Relaxed structures from a DFT study of Ta(NtBu)(NEt2)3 adsorbed on bare Mo(110)

They can include metastable forms and reference structures, such as a clean host or a free molecule. Learned potentials proposed many of the starting structures, and made any amorphous part.

A slab (C16H39Mo88N4Ta), relaxed in r2SCAN+rVV10 with the first 44 atoms held:
148
Lattice="12.9631 0 0 -6.1003 11.8623 0 0 0 31" pbc="T T F"
Mo 6.482 0 5
Mo 9.15 0.539 5
Mo 11.819 1.078 5
Mo 1.525 1.618 5
Mo 4.194 2.157 5
Mo 6.863 2.696 5
Mo 9.532 3.235 5
Mo -0.762 3.774 5
Mo 1.906 4.314 5
Mo 4.575 4.853 5
Mo 7.244 5.392 5
Mo -3.05 5.931 5
Mo -0.381 6.47 5
Mo 2.288 7.01 5
Mo 4.957 7.549 5
Mo 7.625 8.088 5
Mo -2.669 8.627 5
Mo 0 9.166 5
Mo 2.669 9.706 5
Mo 5.338 10.245 5
Mo -4.957 10.784 5
Mo -2.288 11.323 5
Mo 0 0 7.223
Mo 2.669 0.539 7.223
Mo 5.338 1.078 7.223
Mo 8.007 1.618 7.223
Mo 10.676 2.157 7.223
Mo 0.381 2.696 7.223
Mo 3.05 3.235 7.223
Mo 5.719 3.774 7.223
Mo 8.388 4.314 7.223
Mo -1.906 4.853 7.223
Mo 0.763 5.392 7.223
Mo 3.431 5.931 7.223
Mo 6.1 6.47 7.223
Mo 8.769 7.01 7.223
Mo -1.525 7.549 7.223
Mo 1.144 8.088 7.223
Mo 3.813 8.627 7.223
Mo 6.482 9.166 7.223
Mo -3.813 9.706 7.223
Mo -1.144 10.245 7.223
Mo 1.525 10.784 7.223
Mo 4.194 11.323 7.223
Mo 6.48 0.002 9.445
Mo -0.733 3.766 9.427
Mo 1.908 4.308 9.447
Mo 4.958 7.551 9.449
Mo 2.665 9.699 9.447
Mo 9.152 0.538 9.453
Mo 11.823 1.08 9.456
Mo 1.544 1.61 9.454
Mo 4.197 2.16 9.461
Mo 6.88 2.716 9.472
Mo 9.539 3.235 9.456
Mo 4.585 4.849 9.46
Mo 7.27 5.418 9.49
Mo 9.908 5.938 9.475
Mo -0.401 6.458 9.465
Mo 2.275 6.998 9.455
Mo 7.624 8.09 9.455
Mo -2.698 8.603 9.495
Mo -0.027 9.142 9.473
Mo 5.33 10.256 9.453
Mo -4.95 10.79 9.457
Mo -2.282 11.309 9.453
Mo 6.442 9.204 11.543
Mo 0.002 0.024 11.577
Mo 2.67 0.564 11.595
Mo 5.321 1.065 11.572
Mo 8.004 1.581 11.599
Mo 10.704 2.146 11.573
Mo 0.38 2.705 11.572
Mo 3.063 3.222 11.591
Mo 5.707 3.755 11.608
Mo -1.925 4.842 11.619
Mo 0.754 5.368 11.648
Mo 3.446 5.939 11.557
Mo 6.064 6.476 11.574
Mo 1.162 8.107 11.553
Mo 3.784 8.629 11.578
Mo -3.808 9.751 11.586
Mo -1.13 10.249 11.606
Mo 1.538 10.765 11.561
Mo 4.186 11.325 11.578
Mo 8.476 4.298 11.769
Mo 8.704 7.067 11.831
Mo -1.51 7.466 11.809
H 1.507 6.189 13.412
H 7.745 9.713 13.514
H 8.335 0.979 13.566
H 5.918 7.749 13.673
H 6.276 3.634 13.818
H 0.09 5.058 13.831
H -0.389 9.974 13.771
N 8.579 7.148 13.895
N 8.355 4.096 13.967
H 6.711 5.343 14.004
Ta -2.941 5.741 13.977
N -1.321 7.386 14.042
C 0.748 5.868 14.182
H 9.845 2.665 14.253
H -2.74 8.855 14.257
C 7.996 1.603 14.433
H 6.921 1.764 14.381
C 6.964 4.347 14.355
C 8.833 2.859 14.619
H -0.638 3.295 14.617
H 0.641 7.947 14.571
C 7.906 9.473 14.589
C -0.019 7.073 14.678
C 6.26 7.661 14.723
C -1.805 8.601 14.734
C -0.906 9.831 14.742
C 7.758 7.967 14.843
H -4.087 9.88 14.871
H -1.503 10.723 14.943
H 1.382 5.441 14.961
H 6 6.671 15.089
H 7.143 10.036 15.13
H 8.185 0.905 15.255
H 5.674 8.389 15.288
N -1.973 4.666 15.404
H -0.102 9.783 15.479
C -0.942 3.656 15.605
H 8.925 3.049 15.692
C 6.612 4.213 15.834
H -0.193 6.952 15.756
H -2.019 8.346 15.785
H 10.837 1.864 16.039
H 5.591 4.568 15.99
H -0.05 4.114 16.057
H 6.658 3.181 16.183
H 9.496 5.774 16.319
C 8.117 7.742 16.32
H -0.438 1.796 16.529
C 11.652 2.448 16.466
H 7.282 4.81 16.456
H -3.789 7.911 16.517
C 10.3 5.075 16.614
H 7.842 6.74 16.647
H 7.55 8.445 16.935
H 9.762 4.23 17.07
H -1.421 6.709 17.347
H 11.378 2.728 17.485
C -1.827 5.758 17.693
H -0.992 5.126 17.999
H -2.441 5.953 18.575

A slab (C16H39Mo88N4Ta), relaxed in r2SCAN+rVV10 with the first 44 atoms held:
148
Lattice="12.9631 0 0 -6.1003 11.8623 0 0 0 31" pbc="T T F"
Mo 6.482 0 5
Mo 9.15 0.539 5
Mo 11.819 1.078 5
Mo 1.525 1.618 5
Mo 4.194 2.157 5
Mo 6.863 2.696 5
Mo 9.532 3.235 5
Mo -0.762 3.774 5
Mo 1.906 4.314 5
Mo 4.575 4.853 5
Mo 7.244 5.392 5
Mo -3.05 5.931 5
Mo -0.381 6.47 5
Mo 2.288 7.01 5
Mo 4.957 7.549 5
Mo 7.625 8.088 5
Mo -2.669 8.627 5
Mo 0 9.166 5
Mo 2.669 9.706 5
Mo 5.338 10.245 5
Mo -4.957 10.784 5
Mo -2.288 11.323 5
Mo 0 0 7.223
Mo 2.669 0.539 7.223
Mo 5.338 1.078 7.223
Mo 8.007 1.618 7.223
Mo 10.676 2.157 7.223
Mo 0.381 2.696 7.223
Mo 3.05 3.235 7.223
Mo 5.719 3.774 7.223
Mo 8.388 4.314 7.223
Mo -1.906 4.853 7.223
Mo 0.763 5.392 7.223
Mo 3.431 5.931 7.223
Mo 6.1 6.47 7.223
Mo 8.769 7.01 7.223
Mo -1.525 7.549 7.223
Mo 1.144 8.088 7.223
Mo 3.813 8.627 7.223
Mo 6.482 9.166 7.223
Mo -3.813 9.706 7.223
Mo -1.144 10.245 7.223
Mo 1.525 10.784 7.223
Mo 4.194 11.323 7.223
Mo 6.479 0.001 9.446
Mo -0.733 3.767 9.429
Mo 1.909 4.309 9.447
Mo 2.666 9.699 9.447
Mo 9.152 0.537 9.453
Mo 11.823 1.082 9.456
Mo 1.545 1.611 9.454
Mo 4.197 2.16 9.461
Mo 6.879 2.714 9.471
Mo 9.539 3.234 9.457
Mo 4.585 4.848 9.46
Mo 7.269 5.415 9.487
Mo 9.908 5.937 9.474
Mo -0.4 6.459 9.465
Mo 2.275 6.999 9.457
Mo 4.961 7.554 9.454
Mo 7.623 8.09 9.453
Mo -2.696 8.602 9.494
Mo -0.027 9.143 9.475
Mo 5.329 10.257 9.453
Mo -4.95 10.789 9.455
Mo -2.282 11.311 9.45
Mo 0.003 0.031 11.569
Mo 2.668 0.563 11.596
Mo 5.32 1.065 11.571
Mo 8.004 1.579 11.6
Mo 10.704 2.147 11.572
Mo 0.381 2.709 11.575
Mo 3.06 3.223 11.59
Mo 5.707 3.754 11.608
Mo -1.927 4.845 11.621
Mo 0.75 5.373 11.649
Mo 3.448 5.939 11.558
Mo 6.062 6.468 11.574
Mo 1.162 8.11 11.554
Mo 3.792 8.63 11.582
Mo 6.454 9.201 11.557
Mo -3.804 9.751 11.575
Mo -1.133 10.249 11.612
Mo 1.54 10.763 11.56
Mo 4.187 11.323 11.579
Mo 8.472 4.292 11.767
Mo 8.695 7.061 11.823
Mo -1.524 7.471 11.813
H 1.494 6.221 13.408
H 8.353 0.972 13.562
H 6.877 9.656 13.664
H -0.426 9.947 13.722
H 0.078 5.09 13.831
H 5.802 7.448 13.814
H 6.294 3.598 13.855
N 8.532 7.117 13.875
N 8.367 4.086 13.966
H 6.702 5.311 14.027
Ta -2.952 5.743 13.974
H -4.321 9.784 13.967
N -1.353 7.41 14.053
H 9.873 2.666 14.225
C 0.734 5.902 14.179
C 8.034 1.591 14.44
H 6.956 1.744 14.417
C 6.977 4.321 14.377
H -2.807 8.843 14.385
C 7.691 9.421 14.38
C 8.866 2.852 14.609
H -0.615 3.32 14.625
H 0.614 7.985 14.555
C -0.038 7.106 14.672
C -0.953 9.868 14.697
C 6.221 7.525 14.831
C 7.7 7.941 14.797
C -1.823 8.617 14.771
H -1.561 10.764 14.837
H 1.367 5.48 14.96
H 7.457 10.074 15.228
H 8.25 0.892 15.254
H 5.635 8.303 15.329
N -1.968 4.679 15.399
H 6.059 6.593 15.364
H -0.145 9.882 15.432
C -0.932 3.678 15.61
H 8.977 3.042 15.681
H -0.197 6.989 15.752
H -1.931 8.361 15.837
C 6.66 4.196 15.865
H 10.875 1.863 16.02
H 5.62 4.488 16.031
H -0.049 4.145 16.071
H 6.777 3.177 16.234
H 9.52 5.822 16.302
C 8.165 7.864 16.263
H -3.754 8.139 16.393
C 11.664 2.467 16.467
H 7.3 4.849 16.462
H -0.414 1.835 16.562
C 10.305 5.103 16.603
H 8.004 6.864 16.663
H 7.561 8.543 16.868
H 9.742 4.271 17.056
H -1.377 6.703 17.345
H 11.353 2.748 17.476
C -1.82 5.769 17.691
H -1.012 5.113 18.019
H -2.445 5.991 18.559

A slab (C16H39Mo88N4Ta), relaxed in r2SCAN+rVV10 with the first 44 atoms held:
148
Lattice="12.9631 0 0 -6.1003 11.8623 0 0 0 31" pbc="T T F"
Mo 6.482 0 5
Mo 9.15 0.539 5
Mo 11.819 1.078 5
Mo 1.525 1.618 5
Mo 4.194 2.157 5
Mo 6.863 2.696 5
Mo 9.532 3.235 5
Mo -0.762 3.774 5
Mo 1.906 4.314 5
Mo 4.575 4.853 5
Mo 7.244 5.392 5
Mo -3.05 5.931 5
Mo -0.381 6.47 5
Mo 2.288 7.01 5
Mo 4.957 7.549 5
Mo 7.625 8.088 5
Mo -2.669 8.627 5
Mo 0 9.166 5
Mo 2.669 9.706 5
Mo 5.338 10.245 5
Mo -4.957 10.784 5
Mo -2.288 11.323 5
Mo 0 0 7.223
Mo 2.669 0.539 7.223
Mo 5.338 1.078 7.223
Mo 8.007 1.618 7.223
Mo 10.676 2.157 7.223
Mo 0.381 2.696 7.223
Mo 3.05 3.235 7.223
Mo 5.719 3.774 7.223
Mo 8.388 4.314 7.223
Mo -1.906 4.853 7.223
Mo 0.763 5.392 7.223
Mo 3.431 5.931 7.223
Mo 6.1 6.47 7.223
Mo 8.769 7.01 7.223
Mo -1.525 7.549 7.223
Mo 1.144 8.088 7.223
Mo 3.813 8.627 7.223
Mo 6.482 9.166 7.223
Mo -3.813 9.706 7.223
Mo -1.144 10.245 7.223
Mo 1.525 10.784 7.223
Mo 4.194 11.323 7.223
Mo 1.527 1.617 9.441
Mo -0.763 3.778 9.442
Mo -3.049 5.936 9.439
Mo -4.952 10.782 9.448
Mo -2.285 11.325 9.449
Mo 6.478 0.007 9.47
Mo 9.153 0.533 9.461
Mo 11.824 1.081 9.457
Mo 4.205 2.178 9.479
Mo 6.857 2.692 9.463
Mo 9.525 3.233 9.454
Mo 1.926 4.332 9.476
Mo 4.593 4.875 9.474
Mo 7.228 5.384 9.477
Mo -0.378 6.467 9.456
Mo 2.297 7.014 9.457
Mo 4.937 7.534 9.478
Mo 7.607 8.076 9.473
Mo -2.669 8.621 9.458
Mo 0.004 9.168 9.454
Mo 2.666 9.706 9.46
Mo 5.339 10.248 9.459
Mo 8.419 4.311 11.522
Mo 0.005 0.014 11.597
Mo 2.647 0.524 11.589
Mo 5.307 1.039 11.592
Mo 8.011 1.585 11.626
Mo 10.709 2.167 11.573
Mo 0.366 2.674 11.585
Mo 3.046 3.239 11.556
Mo -1.897 4.835 11.584
Mo 0.732 5.392 11.551
Mo 8.806 7.03 11.61
Mo -1.533 7.562 11.571
Mo 1.134 8.098 11.579
Mo 3.795 8.636 11.579
Mo 6.504 9.21 11.578
Mo -3.794 9.737 11.586
Mo -1.151 10.238 11.61
Mo 1.523 10.778 11.585
Mo 4.2 11.33 11.585
Mo 5.791 3.764 11.784
Mo 3.44 5.947 11.824
Mo 6.028 6.472 11.768
H 8.251 5.796 13.522
H 8.7 2.153 13.555
H 8.508 7.582 13.677
H 2.648 3.48 13.751
H 0.466 6.785 13.849
H 6.826 9.027 13.793
H 5.372 1.298 13.911
N 6.523 6.928 13.935
H 4.269 8.799 13.914
H 1.201 4.424 13.971
N 5.874 3.357 14.071
N 2.996 5.537 14.069
C 7.971 6.689 14.113
H 4.029 2.364 14.214
H 7.385 1.106 14.263
Ta 5.116 5.317 14.336
C 8.001 1.994 14.417
H 7.811 4.116 14.382
C 2.229 4.306 14.355
H 2.774 7.583 14.416
C 5.062 2.193 14.502
C 6.316 8.296 14.478
C 7.212 3.262 14.711
C 4.926 8.768 14.793
C 2.399 6.663 14.853
C 0.885 6.758 14.87
H 8.697 1.772 15.23
H 4.983 9.794 15.164
H 0.599 7.699 15.346
H 0.389 5.943 15.399
H 9.582 6.169 15.402
H 6.898 8.391 15.401
C 8.548 6.507 15.509
H 4.461 8.143 15.554
H 1.606 2.881 15.814
H 7.081 3.372 15.792
C 2.165 3.82 15.792
H 2.774 6.603 15.882
C 5.125 1.793 15.971
H 4.362 1.034 16.149
H 7.984 5.756 16.059
H 8.563 7.431 16.089
H 3.16 3.651 16.194
N 5.193 5.424 16.154
H 6.089 1.368 16.253
H 1.659 4.532 16.443
H 4.922 2.647 16.616
H 6.593 7.362 17.384
C 5.319 5.611 17.582
H 4.875 7.74 17.59
H 7.392 4.938 17.756
H 3.181 5.879 17.898
C 5.678 7.071 17.899
H 6.195 3.652 17.968
H 3.744 4.227 18.188
C 6.412 4.702 18.17
C 4.001 5.281 18.299
H 5.832 7.2 18.973
H 6.466 4.833 19.254
H 4.092 5.497 19.366

A slab (C16H39Mo88N4Ta), relaxed in r2SCAN+rVV10 with the first 44 atoms held:
148
Lattice="12.9631 0 0 -6.1003 11.8623 0 0 0 31" pbc="T T F"
Mo 6.482 0 5
Mo 9.15 0.539 5
Mo 11.819 1.078 5
Mo 1.525 1.618 5
Mo 4.194 2.157 5
Mo 6.863 2.696 5
Mo 9.532 3.235 5
Mo -0.762 3.774 5
Mo 1.906 4.314 5
Mo 4.575 4.853 5
Mo 7.244 5.392 5
Mo -3.05 5.931 5
Mo -0.381 6.47 5
Mo 2.288 7.01 5
Mo 4.957 7.549 5
Mo 7.625 8.088 5
Mo -2.669 8.627 5
Mo 0 9.166 5
Mo 2.669 9.706 5
Mo 5.338 10.245 5
Mo -4.957 10.784 5
Mo -2.288 11.323 5
Mo 0 0 7.223
Mo 2.669 0.539 7.223
Mo 5.338 1.078 7.223
Mo 8.007 1.618 7.223
Mo 10.676 2.157 7.223
Mo 0.381 2.696 7.223
Mo 3.05 3.235 7.223
Mo 5.719 3.774 7.223
Mo 8.388 4.314 7.223
Mo -1.906 4.853 7.223
Mo 0.763 5.392 7.223
Mo 3.431 5.931 7.223
Mo 6.1 6.47 7.223
Mo 8.769 7.01 7.223
Mo -1.525 7.549 7.223
Mo 1.144 8.088 7.223
Mo 3.813 8.627 7.223
Mo 6.482 9.166 7.223
Mo -3.813 9.706 7.223
Mo -1.144 10.245 7.223
Mo 1.525 10.784 7.223
Mo 4.194 11.323 7.223
Mo 9.15 0.547 9.447
Mo 6.856 2.69 9.441
Mo 9.527 3.236 9.446
Mo 7.241 5.382 9.447
Mo -3.05 5.932 9.442
Mo -0.389 6.473 9.45
Mo 4.956 7.547 9.442
Mo 7.624 8.094 9.434
Mo 2.672 9.705 9.444
Mo 0.374 11.86 9.448
Mo 11.849 1.095 9.488
Mo 1.56 1.648 9.505
Mo 4.185 2.143 9.492
Mo -0.762 3.765 9.454
Mo 1.905 4.308 9.494
Mo 4.549 4.836 9.483
Mo 2.285 7.021 9.45
Mo -2.676 8.629 9.463
Mo 0.009 9.162 9.456
Mo 5.341 10.252 9.45
Mo -4.947 10.803 9.481
Mo -2.283 11.312 9.453
Mo 8.398 4.348 11.55
Mo 12.92 0.007 11.604
Mo 5.355 1.114 11.584
Mo 7.983 1.593 11.568
Mo 10.629 2.175 11.608
Mo 5.741 3.768 11.632
Mo -1.917 4.868 11.567
Mo 0.718 5.365 11.56
Mo 3.473 5.961 11.643
Mo 6.119 6.528 11.553
Mo 8.765 7.006 11.593
Mo -1.54 7.527 11.567
Mo 1.164 8.095 11.565
Mo 3.803 8.624 11.595
Mo 6.451 9.172 11.584
Mo -3.856 9.66 11.581
Mo -1.105 10.215 11.578
Mo 1.546 10.8 11.583
Mo 4.166 11.29 11.574
Mo 2.753 0.474 11.725
Mo 0.386 2.68 11.823
Mo 2.991 3.244 11.916
H 6.165 4.942 13.427
N 3.165 4.977 13.517
H 10.596 1.151 13.599
H 10.474 3.012 13.58
H 1.025 5.146 13.613
H -0.632 10.218 13.618
H 5.335 3.346 13.827
N 0.178 2.075 13.871
H -4.27 9.636 13.883
N -3.479 11.63 13.964
Ta 2.082 1.797 14.109
H -2.123 9.283 14.085
H -5.444 10.923 14.087
C 10.673 2.094 14.183
C 5.538 4.38 14.169
H 2.089 7.444 14.232
H 4.59 0.37 14.32
C 1.926 5.282 14.254
C -1.461 10.105 14.364
C -4.447 10.606 14.407
C 4.258 5.097 14.514
C -2.173 11.419 14.631
H 4.479 6.159 14.685
H -0.995 4.343 14.784
H 9.856 2.061 14.906
C -0.929 2.187 14.854
C 1.837 6.641 14.935
H 6.206 4.294 15.028
H 1.773 4.496 15.01
H -0.898 9.786 15.247
H 11.888 0.083 15.315
H 0.815 6.8 15.286
H 5.065 1.941 15.38
C -0.903 3.56 15.544
H 3.883 4.692 15.461
H -2.332 11.525 15.704
C 12.085 1.017 15.848
H 2.51 6.717 15.792
N 3.056 2.239 15.852
C -4.463 10.295 15.9
H 0.011 3.746 16.106
H 7.616 9.693 16.12
C 4.468 2.246 16.239
H -1.748 3.649 16.232
H -3.587 9.726 16.214
H 0.084 0.919 16.346
H 4.79 3.268 16.474
H -4.513 11.208 16.497
H 11.317 1.138 16.617
H 1.154 2.403 16.683
C 2.19 2.452 17.014
H 2.181 4.629 17.113
H 4.475 0.356 17.357
C 4.841 1.38 17.444
H 5.929 1.341 17.524
H 2.306 1.623 17.727
C 2.383 3.773 17.757
H 3.397 3.878 18.147
H 4.459 1.79 18.38
H 1.696 3.819 18.605

The free adsorbate (C16H39N4Ta), relaxed in r2SCAN+rVV10:
60
C16H39N4Ta
Ta 0.17 -0.044 -0.164
C -1.3 3.278 1.304
C -1.975 2.285 0.35
C -3.279 1.775 0.978
C -2.29 2.978 -0.981
N -1.103 1.171 0.117
H -1.061 2.786 2.249
H -1.953 4.129 1.511
H -0.372 3.651 0.867
H -3.973 2.598 1.165
H -3.071 1.274 1.925
H -3.76 1.056 0.311
H -2.762 2.274 -1.669
H -1.372 3.343 -1.445
H -2.966 3.823 -0.831
C -3.075 -2.135 -0.973
C -2.033 -1.419 -1.825
N -0.685 -1.461 -1.265
C -0.108 -2.802 -1.153
C -0.025 -3.573 -2.465
H -2.883 -3.207 -0.904
H -4.07 -2.005 -1.402
H -3.078 -1.721 0.038
H -2.306 -0.369 -1.923
H -2.03 -1.842 -2.838
H -0.663 -3.403 -0.418
H 0.906 -2.701 -0.744
H 0.516 -4.509 -2.312
H 0.493 -2.996 -3.231
H -1.017 -3.825 -2.842
C 2.407 -0.8 -2.757
C 2.658 0.549 -2.115
N 1.848 0.77 -0.933
C 2.257 1.96 -0.186
C 2.044 3.277 -0.923
H 3.034 -0.928 -3.641
H 1.363 -0.894 -3.059
H 2.634 -1.614 -2.063
H 2.484 1.333 -2.866
H 3.721 0.629 -1.835
H 1.695 1.988 0.757
H 3.317 1.861 0.097
H 1.002 3.364 -1.238
H 2.281 4.122 -0.274
H 2.676 3.352 -1.809
C 0.7 0.401 3.864
C -0.078 -0.487 2.899
N 0.618 -0.751 1.646
C 1.845 -1.534 1.774
C 1.638 -2.946 2.313
H 0.959 1.348 3.384
H 1.623 -0.071 4.204
H 0.098 0.618 4.749
H -1.023 -0.005 2.646
H -0.334 -1.431 3.4
H 2.314 -1.594 0.784
H 2.577 -1.008 2.403
H 0.9 -3.483 1.714
H 2.578 -3.502 2.288
H 1.29 -2.936 3.346

A slab (C16H39Mo88N4Ta), relaxed in rev-vdW-DF2 with the first 44 atoms held:
148
Lattice="12.98 0 0 -6.1082 11.8777 0 0 0 31.0403" pbc="T T F"
Mo 6.49 0 5.006
Mo 9.162 0.54 5.006
Mo 11.834 1.079 5.006
Mo 1.527 1.62 5.006
Mo 4.199 2.16 5.006
Mo 6.872 2.7 5.006
Mo 9.544 3.239 5.006
Mo -0.763 3.779 5.006
Mo 1.909 4.32 5.006
Mo 4.581 4.859 5.006
Mo 7.253 5.399 5.006
Mo -3.054 5.939 5.006
Mo -0.382 6.478 5.006
Mo 2.291 7.019 5.006
Mo 4.963 7.559 5.006
Mo 7.635 8.098 5.006
Mo -2.673 8.638 5.006
Mo 0 9.178 5.006
Mo 2.673 9.719 5.006
Mo 5.345 10.258 5.006
Mo -4.963 10.798 5.006
Mo -2.291 11.338 5.006
Mo 0 0 7.232
Mo 2.672 0.54 7.232
Mo 5.345 1.079 7.232
Mo 8.017 1.62 7.232
Mo 10.69 2.16 7.232
Mo 0.381 2.7 7.232
Mo 3.054 3.239 7.232
Mo 5.726 3.779 7.232
Mo 8.399 4.32 7.232
Mo -1.909 4.859 7.232
Mo 0.764 5.399 7.232
Mo 3.435 5.939 7.232
Mo 6.108 6.478 7.232
Mo 8.78 7.019 7.232
Mo -1.527 7.559 7.232
Mo 1.145 8.098 7.232
Mo 3.818 8.638 7.232
Mo 6.49 9.178 7.232
Mo -3.818 9.719 7.232
Mo -1.146 10.258 7.232
Mo 1.527 10.798 7.232
Mo 4.199 11.338 7.232
Mo -0.735 3.774 9.442
Mo 6.489 0.002 9.455
Mo 9.164 0.539 9.463
Mo 11.836 1.083 9.467
Mo 1.544 1.613 9.466
Mo 4.201 2.162 9.47
Mo 6.89 2.72 9.482
Mo 9.549 3.242 9.469
Mo 1.91 4.316 9.459
Mo 4.593 4.854 9.468
Mo 7.282 5.425 9.502
Mo 9.92 5.946 9.488
Mo -0.403 6.468 9.477
Mo 2.277 7.008 9.466
Mo 4.966 7.564 9.464
Mo 7.634 8.099 9.466
Mo -2.701 8.608 9.506
Mo -0.031 9.155 9.483
Mo 2.669 9.712 9.458
Mo 5.336 10.27 9.463
Mo -4.957 10.804 9.465
Mo -2.287 11.326 9.461
Mo 0.002 0.029 11.585
Mo 2.672 0.563 11.613
Mo 5.324 1.069 11.583
Mo 8.013 1.585 11.605
Mo 10.715 2.146 11.585
Mo 0.381 2.708 11.588
Mo 3.064 3.229 11.603
Mo 5.713 3.764 11.615
Mo -1.929 4.851 11.64
Mo 3.454 5.947 11.57
Mo 6.071 6.478 11.586
Mo 1.157 8.118 11.566
Mo 3.794 8.641 11.597
Mo 6.461 9.214 11.566
Mo -3.805 9.762 11.587
Mo -1.139 10.262 11.611
Mo 1.54 10.778 11.573
Mo 4.192 11.337 11.595
Mo 0.756 5.381 11.661
Mo 8.484 4.307 11.788
Mo -1.529 7.478 11.835
Mo 8.705 7.075 11.858
H 1.552 6.119 13.463
H 8.311 0.958 13.581
H 6.937 9.694 13.705
H 0.029 5.088 13.821
H 5.82 7.489 13.832
H -0.482 10.072 13.799
H 6.283 3.615 13.88
N 8.55 7.133 13.907
N 8.368 4.086 13.99
Ta -2.945 5.737 14.002
H 6.71 5.335 14.056
N -1.332 7.415 14.072
H -4.285 9.812 14.059
H 9.867 2.642 14.225
C 0.728 5.863 14.201
C 6.978 4.335 14.409
H 0.679 7.987 14.422
H -2.782 8.866 14.408
C 8.013 1.585 14.471
H 6.928 1.746 14.464
C 7.728 9.447 14.453
C 8.861 2.842 14.629
H -0.658 3.241 14.572
C 0.012 7.125 14.643
C 7.719 7.956 14.845
C -1.802 8.615 14.813
C -0.92 9.863 14.805
C 6.23 7.557 14.863
H 1.293 5.394 15.02
H -1.516 10.74 15.097
H 8.239 0.878 15.289
H 7.474 10.09 15.314
N -1.954 4.635 15.41
H 6.045 6.617 15.391
H 5.642 8.344 15.363
H -0.053 9.793 15.479
C -0.945 3.589 15.579
H 8.989 3.033 15.707
H -0.09 7.101 15.746
C 6.661 4.207 15.902
H -1.936 8.328 15.877
H 10.857 1.766 15.971
H -0.031 4.021 16.032
H 5.619 4.517 16.073
H 6.762 3.177 16.271
C 8.18 7.848 16.315
C 11.653 2.368 16.426
H 9.659 5.873 16.377
H -0.438 1.725 16.516
H 7.316 4.851 16.508
H -3.757 8.153 16.459
C -2.579 5.086 16.646
H 8.046 6.824 16.688
H 7.551 8.498 16.942
H 9.787 4.282 17.105
H 11.342 2.642 17.446
H -1.119 6.555 17.357
C -1.659 5.671 17.722
H -0.916 4.931 18.055
H -2.253 5.969 18.599

A slab (C16H39Mo88N4Ta), relaxed in vdW-DF2 with the first 44 atoms held:
148
Lattice="13.3105 0 0 -6.2638 12.1802 0 0 0 31.8308" pbc="T T F"
Mo 6.656 0 5.134
Mo 9.395 0.553 5.134
Mo 12.136 1.107 5.134
Mo 1.566 1.661 5.134
Mo 4.306 2.215 5.134
Mo 7.047 2.768 5.134
Mo 9.787 3.322 5.134
Mo -0.782 3.875 5.134
Mo 1.957 4.43 5.134
Mo 4.698 4.983 5.134
Mo 7.438 5.536 5.134
Mo -3.132 6.09 5.134
Mo -0.391 6.643 5.134
Mo 2.349 7.198 5.134
Mo 5.09 7.751 5.134
Mo 7.829 8.305 5.134
Mo -2.741 8.858 5.134
Mo 0 9.412 5.134
Mo 2.74 9.966 5.134
Mo 5.481 10.52 5.134
Mo -5.09 11.073 5.134
Mo -2.349 11.626 5.134
Mo 0 0 7.417
Mo 2.74 0.553 7.417
Mo 5.481 1.107 7.417
Mo 8.222 1.661 7.417
Mo 10.962 2.215 7.417
Mo 0.391 2.768 7.417
Mo 3.132 3.322 7.417
Mo 5.872 3.875 7.417
Mo 8.613 4.43 7.417
Mo -1.957 4.983 7.417
Mo 0.783 5.536 7.417
Mo 3.523 6.09 7.417
Mo 6.264 6.643 7.417
Mo 9.004 7.198 7.417
Mo -1.566 7.751 7.417
Mo 1.175 8.305 7.417
Mo 3.915 8.858 7.417
Mo 6.656 9.412 7.417
Mo -3.915 9.966 7.417
Mo -1.175 10.52 7.417
Mo 1.566 11.073 7.417
Mo 4.306 11.626 7.417
Mo 6.654 0.001 9.691
Mo 9.396 0.558 9.702
Mo 12.135 1.108 9.71
Mo 1.58 1.653 9.711
Mo 4.305 2.212 9.71
Mo 7.07 2.796 9.73
Mo 9.799 3.34 9.721
Mo -0.758 3.867 9.682
Mo 1.957 4.428 9.702
Mo 4.708 4.978 9.712
Mo -0.42 6.625 9.733
Mo 2.34 7.192 9.702
Mo 5.091 7.751 9.699
Mo 7.831 8.303 9.71
Mo -0.033 9.383 9.729
Mo 2.738 9.964 9.7
Mo 5.475 10.529 9.705
Mo -5.08 11.079 9.709
Mo -2.343 11.613 9.705
Mo 7.476 5.572 9.756
Mo 10.172 6.097 9.766
Mo -2.775 8.818 9.761
Mo 1.192 8.33 11.849
Mo 6.614 9.449 11.839
Mo 0.002 0.017 11.886
Mo 2.736 0.581 11.906
Mo 5.458 1.095 11.877
Mo 8.208 1.64 11.864
Mo 10.986 2.203 11.875
Mo 0.38 2.778 11.878
Mo 3.144 3.309 11.896
Mo 5.845 3.866 11.883
Mo 0.785 5.506 11.911
Mo 3.545 6.098 11.858
Mo 6.243 6.642 11.879
Mo 3.897 8.858 11.887
Mo -3.903 9.998 11.879
Mo -1.165 10.532 11.884
Mo 1.584 11.062 11.87
Mo 4.296 11.627 11.888
Mo -2.003 4.994 11.996
Mo 8.704 4.412 12.167
Mo 8.929 7.259 12.232
Mo -1.525 7.654 12.187
H 1.495 6.338 13.9
H 7.912 1.328 14.079
H 8.026 9.949 14.098
H 6.17 7.952 14.235
H -0.44 10.342 14.338
H 0.188 5.221 14.444
N 8.876 7.314 14.355
H 6.535 3.665 14.544
N 8.615 4.158 14.463
Ta -2.986 5.868 14.468
N -1.291 7.596 14.503
H 10.086 2.654 14.606
H 6.92 5.373 14.585
C 0.814 6.061 14.728
H -2.703 9.117 14.692
H -0.813 3.446 14.961
C 7.228 4.41 14.975
C 8.249 1.638 15.08
C 9.139 2.894 15.093
H 0.683 8.151 15.085
C 8.203 9.675 15.146
C 0.019 7.283 15.185
C -1.799 8.831 15.206
C 6.533 7.835 15.262
C -0.885 10.072 15.306
C 8.053 8.142 15.363
H -4.131 10.059 15.436
H 8.824 0.795 15.474
H 1.487 5.719 15.52
H 6.286 6.833 15.602
H -1.488 10.921 15.639
H 7.34 1.74 15.673
H 7.454 10.209 15.737
H 5.97 8.541 15.88
C -0.991 3.733 15.999
N -2.029 4.806 16
H -0.061 9.948 16.012
H 9.371 3.102 16.14
H -2.065 8.555 16.237
H -0.191 7.177 16.257
H 11.182 1.886 16.449
H -0.045 4.141 16.378
C 7.028 4.386 16.51
H -0.39 1.796 16.712
H 6.039 4.791 16.746
C 12.044 2.443 16.812
C 8.462 7.867 16.835
H 7.073 3.378 16.924
H 7.773 4.989 17.028
H -3.793 8.07 17.013
H 8.24 6.844 17.126
H 10.025 5.897 17.277
C -2.513 5.132 17.363
H 7.887 8.522 17.495
H 10.297 4.258 17.809
H 11.903 2.64 17.877
H -1.018 6.591 18.035
C -1.454 5.647 18.366
H -0.643 4.93 18.508
H -1.926 5.814 19.338
